Relaxed surfaces of CdZnSe2 (R3m)

Miller indices refer to the conventional cell with roughly a = 4.2 Å, c = 20.3 Å. A slab's termination, or an adsorbate's site, needn't be the most stable one. Unless it was free, the lattice is the bulk crystal's, which may come from another functional.

A (11-20) slab (7 Cd, 14 Se and 7 Zn atoms), relaxed in r2SCAN+rVV10:
28
Lattice="7.1627 0 0 2.3876 6.8364 0 0 0 26.7861" pbc="T T F"
Se 4.847 5.749 6.811
Se 7.159 2.642 7.216
Cd 0.316 0.11 7.553
Zn 5.027 3.582 7.796
Cd 5.89 6.746 9.009
Se 8.303 5.757 9.222
Zn 8.276 3.311 9.266
Se 3.5 2.552 9.353
Se 4.752 5.791 11.232
Cd 9.489 6.791 11.322
Se 7.102 2.593 11.355
Zn 4.723 3.344 11.383
Se 3.51 2.59 13.393
Zn 8.293 3.335 13.393
Se 8.293 5.771 13.393
Cd 5.876 6.776 13.393
Se 7.102 2.593 15.431
Zn 4.723 3.344 15.404
Cd 9.489 6.791 15.464
Se 4.752 5.791 15.554
Se 3.5 2.552 17.433
Zn 8.276 3.311 17.52
Se 8.303 5.757 17.564
Cd 5.89 6.746 17.777
Zn 5.027 3.582 18.99
Cd 0.316 0.11 19.233
Se 7.159 2.642 19.57
Se 4.847 5.749 19.975

A (01-18) slab (7 Cd, 14 Se and 7 Zn atoms), relaxed in r2SCAN+rVV10 with the first 12 atoms held:
28
Lattice="4.1354 0 0 0 11.7449 0 0 0 27.0899" pbc="T T F"
Se 0 1.524 11.359
Cd 2.068 3.098 11.508
Zn 2.068 8.94 11.465
Se 0 7.541 11.561
Se 2.068 10.357 13.444
Zn 0 6.028 13.549
Cd 0 0.186 13.592
Se 2.068 4.629 13.646
Se 0 7.445 15.528
Zn 2.068 3.116 15.634
Se 0 1.717 15.731
Cd 2.068 9.019 15.677
Se 0 7.388 6.92
Se 0 1.417 7.34
Cd 2.068 8.675 7.681
Zn 2.068 2.52 7.933
Cd 0 6.147 9.237
Se 2.068 4.503 9.276
Zn 0 0.092 9.369
Se 2.068 10.466 9.54
Se 2.068 4.511 17.666
Se 2.068 10.667 17.695
Zn 0 0.293 17.802
Cd 0 6.138 17.825
Zn 2.068 8.818 19.225
Cd 2.068 2.589 19.365
Se 0 7.772 19.882
Se 0 1.246 20.032

A (10-14) slab (10 Cd, 20 Se and 10 Zn atoms), relaxed in r2SCAN+rVV10 with the first 20 atoms held:
40
Lattice="8.2707 0 0 0 8.339 0 0 0 29.0904" pbc="T T F"
Se 0 6.248 11.556
Se 4.135 6.248 11.556
Se 0 1.875 11.699
Se 4.135 1.875 11.699
Cd 0 4.092 13.062
Cd 4.135 4.092 13.062
Zn 0 8.218 13.092
Zn 4.135 8.218 13.092
Se 2.068 8.299 14.492
Se 6.203 8.299 14.492
Se 2.068 3.925 14.635
Se 6.203 3.925 14.635
Zn 2.068 1.93 16.028
Zn 6.203 1.93 16.028
Cd 2.068 6.143 15.998
Cd 6.203 6.143 15.998
Se 0 2.011 17.428
Se 4.135 2.011 17.428
Se 0 5.976 17.571
Se 4.135 5.976 17.571
Cd 0 8.01 8.31
Zn 4.135 4.223 8.631
Se 2.416 8.07 8.552
Se 5.855 8.069 8.552
Se 1.885 4.191 8.704
Se 6.385 4.19 8.704
Cd 2.074 1.891 10.083
Cd 6.197 1.891 10.083
Zn 2.08 6.209 10.164
Zn 6.191 6.209 10.164
Zn 4.145 3.959 18.934
Zn 8.261 3.959 18.934
Cd 4.156 8.194 19.022
Cd 8.25 8.194 19.022
Se 2.068 3.78 20.321
Se 6.203 4.301 20.306
Zn 2.068 6.038 20.502
Se 6.203 7.836 20.712
Se 2.068 8.289 20.687
Cd 6.203 1.924 20.817
